Relaxed surfaces of CrVO4 (Cmcm)

Miller indices refer to the conventional cell with roughly a = 5.6 Å, b = 8.2 Å, c = 6.0 Å. A slab's termination, or an adsorbate's site, needn't be the most stable one. Unless it was free, the lattice is the bulk crystal's, which may come from another functional.

A (112) slab with OH added as an adsorbate (6 Cr, 1 H, 25 O and 6 V atoms, net moment 1 μB), relaxed in r2SCAN+U with the first 12 atoms held:
38
Lattice="4.9766 0 0 -1.2576 11.0186 0 0 0 21.0888" pbc="T T F"
O 0.048 1.572 5.347
O 3.074 3.886 5.952
V 4.492 2.994 6.239
O 3.426 6.658 6.177
O -0.607 9.369 6.348
O 0.632 4.165 6.675
Cr 4.893 0.178 6.757
Cr 2.105 5.415 6.792
V -0.655 7.801 7.071
O 2.096 10.281 7.439
O 0.974 7.039 7.467
O 4.169 1.886 7.588
O 0.834 0.105 8.494
O 3.466 7.946 8.487
O 2.461 5.268 8.699
V 1.219 10.475 8.844
O 1.486 2.703 8.975
Cr 1.854 7.138 9.22
Cr -0.101 1.62 9.411
O 3.276 0.573 9.75
V 2.327 3.847 9.783
O 1.209 8.945 9.765
O 0.253 6.346 9.975
O 3.944 3.197 10.192
O 2.725 7.192 11.008
O 1.525 4.064 11.248
O 0.484 1.514 11.265
V -0.599 6.627 11.378
O 3.376 9.788 11.46
Cr 1.749 8.858 11.626
Cr -0.122 3.401 11.863
O 4.215 5.069 12.135
V -0.668 10.982 12.233
O 0.292 7.712 12.286
O 0.94 10.384 12.319
O 4.526 2.748 13.379
H 4.7 1.756 13.627
O 0.049 0.336 13.723

A (112) slab with O added as an adsorbate (6 Cr, 25 O and 6 V atoms), relaxed in r2SCAN+U with the first 12 atoms held:
37
Lattice="4.9766 0 0 -1.2576 11.0186 0 0 0 21.0888" pbc="T T F"
O 0.048 1.572 5.347
O 3.074 3.886 5.952
V 4.492 2.994 6.239
O 3.426 6.658 6.177
O -0.607 9.369 6.348
O 0.632 4.165 6.675
Cr 4.893 0.178 6.757
Cr 2.105 5.415 6.792
V -0.655 7.801 7.071
O 2.096 10.281 7.439
O 0.974 7.039 7.467
O 4.169 1.886 7.588
O 0.864 0.089 8.481
O 3.461 7.946 8.491
O 2.479 5.304 8.679
O 1.552 2.673 8.887
V 1.249 10.479 8.863
Cr -0.044 1.645 9.336
Cr 1.851 7.138 9.254
V 2.413 3.822 9.702
O 3.332 0.57 9.757
O 1.223 8.975 9.844
O 4.051 3.23 10.089
O 0.25 6.351 10.055
O 1.611 4.065 11.134
O 2.73 7.232 11.071
O 0.646 1.432 11.152
V -0.607 6.541 11.472
Cr 1.677 8.81 11.72
Cr -0.004 3.264 11.843
O 3.215 9.963 11.842
O 4.271 5.02 12.248
V 0.562 0.134 12.331
O 0.293 7.672 12.37
O 0.77 10.358 12.499
O 4.629 2.454 13.478
O 0.108 1.144 13.761

A (112) slab with O added as an adsorbate (6 Cr, 25 O and 6 V atoms, net moment 2 μB), relaxed in r2SCAN+U with the first 12 atoms held:
37
Lattice="4.9766 0 0 -1.2576 11.0186 0 0 0 21.0888" pbc="T T F"
O 0.048 1.572 5.347
O 3.074 3.886 5.952
V 4.492 2.994 6.239
O 3.426 6.658 6.177
O -0.607 9.369 6.348
O 0.632 4.165 6.675
Cr 4.893 0.178 6.757
Cr 2.105 5.415 6.792
V -0.655 7.801 7.071
O 2.096 10.281 7.439
O 0.974 7.039 7.467
O 4.169 1.886 7.588
O 0.834 0.118 8.491
O 3.467 7.95 8.485
O 2.48 5.262 8.702
V 1.213 10.468 8.843
O 1.46 2.744 9.02
Cr 1.857 7.141 9.217
Cr -0.12 1.621 9.412
O 3.265 0.57 9.748
V 2.334 3.867 9.814
O 1.198 8.938 9.759
O 0.258 6.333 9.947
O 3.905 3.161 10.223
O 2.726 7.178 10.999
O 0.456 1.567 11.267
O 1.546 4.094 11.315
V -0.607 6.59 11.349
O 3.335 9.796 11.414
Cr 1.729 8.857 11.631
Cr -0.009 3.345 11.899
O 4.186 4.986 12.029
O 0.282 7.65 12.275
O 0.897 10.343 12.343
V -0.718 10.963 12.263
O -0.007 2.964 13.385
O -0.022 0.187 13.723

A (112) slab with O2H added as an adsorbate (6 Cr, 1 H, 26 O and 6 V atoms, net moment 1 μB), relaxed in r2SCAN+U with the first 12 atoms held:
39
Lattice="4.9766 0 0 -1.2576 11.0186 0 0 0 21.0888" pbc="T T F"
O 0.048 1.572 5.347
O 3.074 3.886 5.952
V 4.492 2.994 6.239
O 3.426 6.658 6.177
O -0.607 9.369 6.348
O 0.632 4.165 6.675
Cr 4.893 0.178 6.757
Cr 2.105 5.415 6.792
V -0.655 7.801 7.071
O 2.096 10.281 7.439
O 0.974 7.039 7.467
O 4.169 1.886 7.588
O 0.842 0.087 8.495
O 3.465 7.937 8.491
O 2.472 5.289 8.671
O 1.517 2.669 8.91
V 1.233 10.473 8.855
Cr 1.854 7.141 9.241
Cr -0.071 1.617 9.39
V 2.365 3.834 9.695
O 3.292 0.58 9.752
O 1.226 8.949 9.788
O 0.253 6.339 10.038
O 4.012 3.251 10.092
O 2.743 7.181 11.046
O 1.565 4.115 11.127
O 0.505 1.544 11.267
V -0.597 6.607 11.443
O 3.361 9.817 11.533
Cr 1.75 8.892 11.664
Cr -0.079 3.328 11.762
V 0.589 -0.001 12.314
O 4.262 5.053 12.325
O 0.275 7.718 12.314
O 0.939 10.378 12.395
O 3.487 2.653 12.883
H 3.264 4.458 13.183
O 2.833 3.57 13.582
O 0.082 0.389 13.771

A (112) slab with O2H added as an adsorbate (6 Cr, 1 H, 26 O and 6 V atoms, net moment 1 μB), relaxed in r2SCAN+U with the first 12 atoms held:
39
Lattice="4.9766 0 0 -1.2576 11.0186 0 0 0 21.0888" pbc="T T F"
O 0.048 1.572 5.347
O 3.074 3.886 5.952
V 4.492 2.994 6.239
O 3.426 6.658 6.177
O -0.607 9.369 6.348
O 0.632 4.165 6.675
Cr 4.893 0.178 6.757
Cr 2.105 5.415 6.792
V -0.655 7.801 7.071
O 2.096 10.281 7.439
O 0.974 7.039 7.467
O 4.169 1.886 7.588
O 0.89 0.097 8.455
O 3.448 7.937 8.492
O 2.527 5.304 8.668
O 1.608 2.677 8.804
V 1.263 10.481 8.867
Cr 0.006 1.656 9.313
Cr 1.843 7.138 9.279
O 3.383 0.563 9.728
V 2.476 3.794 9.654
O 1.196 8.976 9.868
O 0.209 6.358 10.102
O 4.063 3.133 10.229
O 0.877 1.442 11.019
O 1.538 4.133 10.957
O 2.705 7.239 11.119
V -0.662 6.497 11.51
Cr 1.558 8.891 11.775
O 3.07 10.073 11.77
Cr 0.177 3.128 11.943
V 0.434 0.243 12.265
O 4.207 4.908 12.294
O 0.225 7.628 12.404
O 0.6 10.374 12.635
O 4.735 1.548 13.167
O 2.481 3.306 13.348
H 3.086 4.118 13.252
O 1.25 3.833 13.366

A (112) slab with O2H added as an adsorbate (6 Cr, 1 H, 26 O and 6 V atoms, net moment 1 μB), relaxed in r2SCAN+U with the first 12 atoms held:
39
Lattice="4.9766 0 0 -1.2576 11.0186 0 0 0 21.0888" pbc="T T F"
O 0.048 1.572 5.347
O 3.074 3.886 5.952
V 4.492 2.994 6.239
O 3.426 6.658 6.177
O -0.607 9.369 6.348
O 0.632 4.165 6.675
Cr 4.893 0.178 6.757
Cr 2.105 5.415 6.792
V -0.655 7.801 7.071
O 2.096 10.281 7.439
O 0.974 7.039 7.467
O 4.169 1.886 7.588
O 0.836 0.102 8.497
O 3.461 7.944 8.485
O 2.476 5.276 8.681
V 1.221 10.477 8.845
O 1.508 2.687 8.983
Cr 1.848 7.134 9.22
Cr -0.095 1.628 9.414
O 3.278 0.577 9.75
V 2.377 3.845 9.749
O 1.199 8.941 9.761
O 0.243 6.342 9.986
O 3.993 3.227 10.147
O 2.71 7.184 11.016
O 1.585 4.116 11.211
O 0.438 1.528 11.314
V -0.617 6.602 11.389
O 3.333 9.79 11.459
Cr 1.71 8.835 11.622
Cr -0.003 3.415 11.852
O 4.202 5.055 12.161
O 0.271 7.699 12.297
O 0.886 10.382 12.281
V -0.726 10.959 12.259
O 0.205 3.018 13.583
O 0.031 0.189 13.801
O 1.234 2.287 14.057
H 0.755 1.367 14.245

A (112) slab with OH added as an adsorbate (6 Cr, 1 H, 25 O and 6 V atoms, net moment 1 μB), relaxed in r2SCAN+U with the first 12 atoms held:
38
Lattice="4.9766 0 0 -1.2576 11.0186 0 0 0 21.0888" pbc="T T F"
O 0.048 1.572 5.347
O 3.074 3.886 5.952
V 4.492 2.994 6.239
O 3.426 6.658 6.177
O -0.607 9.369 6.348
O 0.632 4.165 6.675
Cr 4.893 0.178 6.757
Cr 2.105 5.415 6.792
V -0.655 7.801 7.071
O 2.096 10.281 7.439
O 0.974 7.039 7.467
O 4.169 1.886 7.588
O 0.899 0.094 8.455
O 3.461 7.947 8.494
O 2.49 5.311 8.699
O 1.6 2.721 8.843
V 1.28 10.465 8.887
Cr 0.003 1.636 9.282
Cr 1.848 7.184 9.29
O 3.387 0.583 9.731
V 2.447 3.832 9.703
O 1.255 9.006 9.915
O 4.082 3.193 10.125
O 0.236 6.367 10.08
O 0.828 1.441 10.989
O 1.615 4.045 11.142
O 2.722 7.26 11.091
V -0.63 6.517 11.49
Cr 0.07 3.162 11.798
O 3.115 10.193 11.815
Cr 1.684 8.89 12.013
O 4.307 4.934 12.23
V 0.506 0.309 12.298
O 0.25 7.661 12.377
O 0.694 10.365 12.532
O -0.048 1.643 13.242
O 2.399 8.405 13.54
H 1.827 7.721 13.925

A (112) slab with OH added as an adsorbate (6 Cr, 1 H, 25 O and 6 V atoms, net moment 1 μB), relaxed in r2SCAN+U with the first 12 atoms held:
38
Lattice="4.9766 0 0 -1.2576 11.0186 0 0 0 21.0888" pbc="T T F"
O 0.048 1.572 5.347
O 3.074 3.886 5.952
V 4.492 2.994 6.239
O 3.426 6.658 6.177
O -0.607 9.369 6.348
O 0.632 4.165 6.675
Cr 4.893 0.178 6.757
Cr 2.105 5.415 6.792
V -0.655 7.801 7.071
O 2.096 10.281 7.439
O 0.974 7.039 7.467
O 4.169 1.886 7.588
O 0.885 0.108 8.446
O 3.459 7.94 8.492
O 2.477 5.294 8.719
O 1.578 2.737 8.866
V 1.267 10.469 8.875
Cr -0.018 1.617 9.299
Cr 1.843 7.198 9.285
O 3.386 0.572 9.741
V 2.418 3.83 9.737
O 1.222 9.004 9.839
O 0.229 6.385 10.084
O 4.045 3.158 10.182
O 0.855 1.417 10.976
O 2.738 7.26 11.09
O 1.589 4.021 11.196
V -0.641 6.556 11.488
Cr 0.005 3.254 11.838
O 3.079 10.307 11.869
Cr 1.716 8.876 12.033
O 4.3 4.873 12.204
V 0.494 0.375 12.328
O 0.218 7.665 12.368
O 0.597 10.505 12.66
O -0.106 2.071 13.098
O 2.396 8.512 13.691
H 1.727 8.094 14.244

A (112) slab (6 Cr, 24 O and 6 V atoms, net moment 2 μB), relaxed in r2SCAN+U with the first 12 atoms held:
36
Lattice="4.9766 0 0 -1.2576 11.0186 0 0 0 21.0888" pbc="T T F"
O 0.048 1.572 5.347
O 3.074 3.886 5.952
V 4.492 2.994 6.239
O 3.426 6.658 6.177
O -0.607 9.369 6.348
O 0.632 4.165 6.675
Cr 4.893 0.178 6.757
Cr 2.105 5.415 6.792
V -0.655 7.801 7.071
O 2.096 10.281 7.439
O 0.974 7.039 7.467
O 4.169 1.886 7.588
O 0.87 0.121 8.443
O 3.453 7.931 8.489
O 2.463 5.283 8.729
O 1.551 2.73 8.896
V 1.249 10.471 8.857
Cr -0.049 1.6 9.319
Cr 1.833 7.2 9.284
O 1.162 8.984 9.735
O 3.387 0.532 9.782
V 2.39 3.829 9.755
O 0.228 6.418 10.114
O 4.011 3.146 10.204
O 0.8 1.388 11.011
O 2.727 7.295 11.125
O 1.552 4.026 11.215
V -0.662 6.586 11.508
Cr -0.033 3.284 11.851
Cr 1.591 8.982 12.031
O 3.032 10.313 12.124
O 4.253 4.895 12.209
V 0.46 0.438 12.429
O 0.166 7.674 12.458
O 0.559 10.587 12.839
O -0.127 2.135 13.149

A (112) slab with O added as an adsorbate (6 Cr, 25 O and 6 V atoms, net moment 2 μB), relaxed in r2SCAN+U with the first 12 atoms held:
37
Lattice="4.9766 0 0 -1.2576 11.0186 0 0 0 21.0888" pbc="T T F"
O 0.048 1.572 5.347
O 3.074 3.886 5.952
V 4.492 2.994 6.239
O 3.426 6.658 6.177
O -0.607 9.369 6.348
O 0.632 4.165 6.675
Cr 4.893 0.178 6.757
Cr 2.105 5.415 6.792
V -0.655 7.801 7.071
O 2.096 10.281 7.439
O 0.974 7.039 7.467
O 4.169 1.886 7.588
O 0.836 0.094 8.489
O 3.45 7.93 8.485
O 2.458 5.292 8.688
O 1.524 2.684 8.937
V 1.234 10.454 8.858
Cr 1.819 7.203 9.242
Cr -0.082 1.583 9.378
V 2.384 3.843 9.694
O 1.156 8.951 9.687
O 3.315 0.556 9.789
O 0.204 6.351 10.02
O 4.031 3.245 10.061
O 2.689 7.258 11.09
O 1.628 4.101 11.188
O 0.495 1.531 11.293
V -0.628 6.606 11.427
O 3.278 9.795 11.573
Cr -0.014 3.413 11.674
O 4.261 5.038 12.225
Cr 1.914 8.737 12.214
O 0.289 7.712 12.279
O 0.923 10.239 12.348
V -0.67 10.99 12.274
O 2.438 8.365 13.612
O 0.114 0.364 13.733

A (112) slab (6 Cr, 24 O and 6 V atoms), relaxed in r2SCAN+U with the first 12 atoms held:
36
Lattice="4.9766 0 0 -1.2576 11.0186 0 0 0 21.0888" pbc="T T F"
O 0.048 1.572 5.347
O 3.074 3.886 5.952
V 4.492 2.994 6.239
O 3.426 6.658 6.177
O -0.607 9.369 6.348
O 0.632 4.165 6.675
Cr 4.893 0.178 6.757
Cr 2.105 5.415 6.792
V -0.655 7.801 7.071
O 2.096 10.281 7.439
O 0.974 7.039 7.467
O 4.169 1.886 7.588
O 0.85 0.091 8.492
O 3.461 7.938 8.488
O 2.47 5.292 8.676
O 1.538 2.686 8.922
V 1.239 10.475 8.859
Cr 1.846 7.149 9.254
Cr -0.061 1.615 9.38
O 3.301 0.587 9.75
V 2.393 3.845 9.697
O 1.216 8.959 9.799
O 0.248 6.339 10.038
O 4.044 3.264 10.052
O 2.725 7.187 11.05
O 1.637 4.091 11.182
O 0.491 1.561 11.254
V -0.614 6.581 11.45
O 3.302 9.843 11.571
Cr -0.012 3.408 11.689
Cr 1.704 8.884 11.69
V 0.54 0.032 12.32
O 4.267 5.014 12.262
O 0.255 7.694 12.331
O 0.874 10.375 12.421
O 0.018 0.511 13.749

A (112) slab with O2H added as an adsorbate (6 Cr, 1 H, 26 O and 6 V atoms, net moment 1 μB), relaxed in r2SCAN+U with the first 12 atoms held:
39
Lattice="4.9766 0 0 -1.2576 11.0186 0 0 0 21.0888" pbc="T T F"
O 0.048 1.572 5.347
O 3.074 3.886 5.952
V 4.492 2.994 6.239
O 3.426 6.658 6.177
O -0.607 9.369 6.348
O 0.632 4.165 6.675
Cr 4.893 0.178 6.757
Cr 2.105 5.415 6.792
V -0.655 7.801 7.071
O 2.096 10.281 7.439
O 0.974 7.039 7.467
O 4.169 1.886 7.588
O 0.897 0.096 8.449
O 3.459 7.944 8.497
O 2.493 5.313 8.697
O 1.598 2.713 8.835
V 1.275 10.474 8.881
Cr 0.004 1.638 9.285
Cr 1.85 7.172 9.282
O 3.389 0.574 9.737
V 2.451 3.82 9.7
O 1.232 9.002 9.894
O 4.083 3.187 10.128
O 0.246 6.364 10.087
O 0.845 1.423 10.984
O 1.616 4.042 11.126
O 2.713 7.222 11.124
V -0.64 6.484 11.483
Cr 0.089 3.104 11.811
O 3.138 10.148 11.846
Cr 1.682 8.881 11.894
O 4.306 4.936 12.224
V 0.511 0.309 12.322
O 0.166 7.705 12.417
O 0.67 10.454 12.65
O -0.059 1.722 13.21
H -0.831 8.223 13.421
O 2.266 8.544 13.852
O 3.509 8.398 14.239

A (112) slab with O2H added as an adsorbate (6 Cr, 1 H, 26 O and 6 V atoms, net moment 1 μB), relaxed in r2SCAN+U with the first 12 atoms held:
39
Lattice="4.9766 0 0 -1.2576 11.0186 0 0 0 21.0888" pbc="T T F"
O 0.048 1.572 5.347
O 3.074 3.886 5.952
V 4.492 2.994 6.239
O 3.426 6.658 6.177
O -0.607 9.369 6.348
O 0.632 4.165 6.675
Cr 4.893 0.178 6.757
Cr 2.105 5.415 6.792
V -0.655 7.801 7.071
O 2.096 10.281 7.439
O 0.974 7.039 7.467
O 4.169 1.886 7.588
O 0.899 0.096 8.449
O 3.46 7.944 8.497
O 2.493 5.315 8.697
O 1.6 2.715 8.832
V 1.277 10.473 8.883
Cr 0.006 1.638 9.283
Cr 1.849 7.177 9.28
O 3.392 0.575 9.738
V 2.452 3.82 9.698
O 1.237 9.004 9.897
O 4.085 3.188 10.127
O 0.243 6.362 10.084
O 0.849 1.425 10.98
O 1.617 4.043 11.124
O 2.71 7.221 11.125
V -0.641 6.481 11.478
Cr 0.092 3.102 11.81
O 3.149 10.137 11.829
Cr 1.71 8.865 11.926
O 4.31 4.936 12.224
V 0.516 0.306 12.313
O 0.155 7.715 12.405
O 0.675 10.461 12.64
O -0.056 1.717 13.204
H -0.814 8.271 13.35
O 2.258 8.54 13.761
O 3.502 8.438 14.166

A (112) slab (6 Cr, 24 O and 6 V atoms), relaxed in r2SCAN+U with the first 12 atoms held:
36
Lattice="4.9766 0 0 -1.2576 11.0186 0 0 0 21.0888" pbc="T T F"
O 0.048 1.572 5.347
O 3.074 3.886 5.952
V 4.492 2.994 6.239
O 3.426 6.658 6.177
O -0.607 9.369 6.348
O 0.632 4.165 6.675
Cr 4.893 0.178 6.757
Cr 2.105 5.415 6.792
V -0.655 7.801 7.071
O 2.096 10.281 7.439
O 0.974 7.039 7.467
O 4.169 1.886 7.588
O 0.891 0.099 8.449
O 3.46 7.944 8.494
O 2.49 5.306 8.7
O 1.594 2.708 8.851
V 1.266 10.484 8.87
Cr -0.004 1.643 9.293
Cr 1.855 7.152 9.293
O 3.375 0.577 9.733
V 2.445 3.82 9.715
O 1.221 8.998 9.885
O 4.077 3.186 10.137
O 0.25 6.36 10.092
O 0.801 1.4 10.998
O 1.614 4.025 11.144
O 2.736 7.265 11.12
V -0.612 6.502 11.515
Cr 0.076 3.109 11.829
Cr 1.605 8.89 11.794
O 3.077 10.14 11.912
O 4.317 4.934 12.239
V 0.475 0.293 12.347
O 0.284 7.646 12.408
O 0.634 10.419 12.635
O -0.057 1.714 13.239
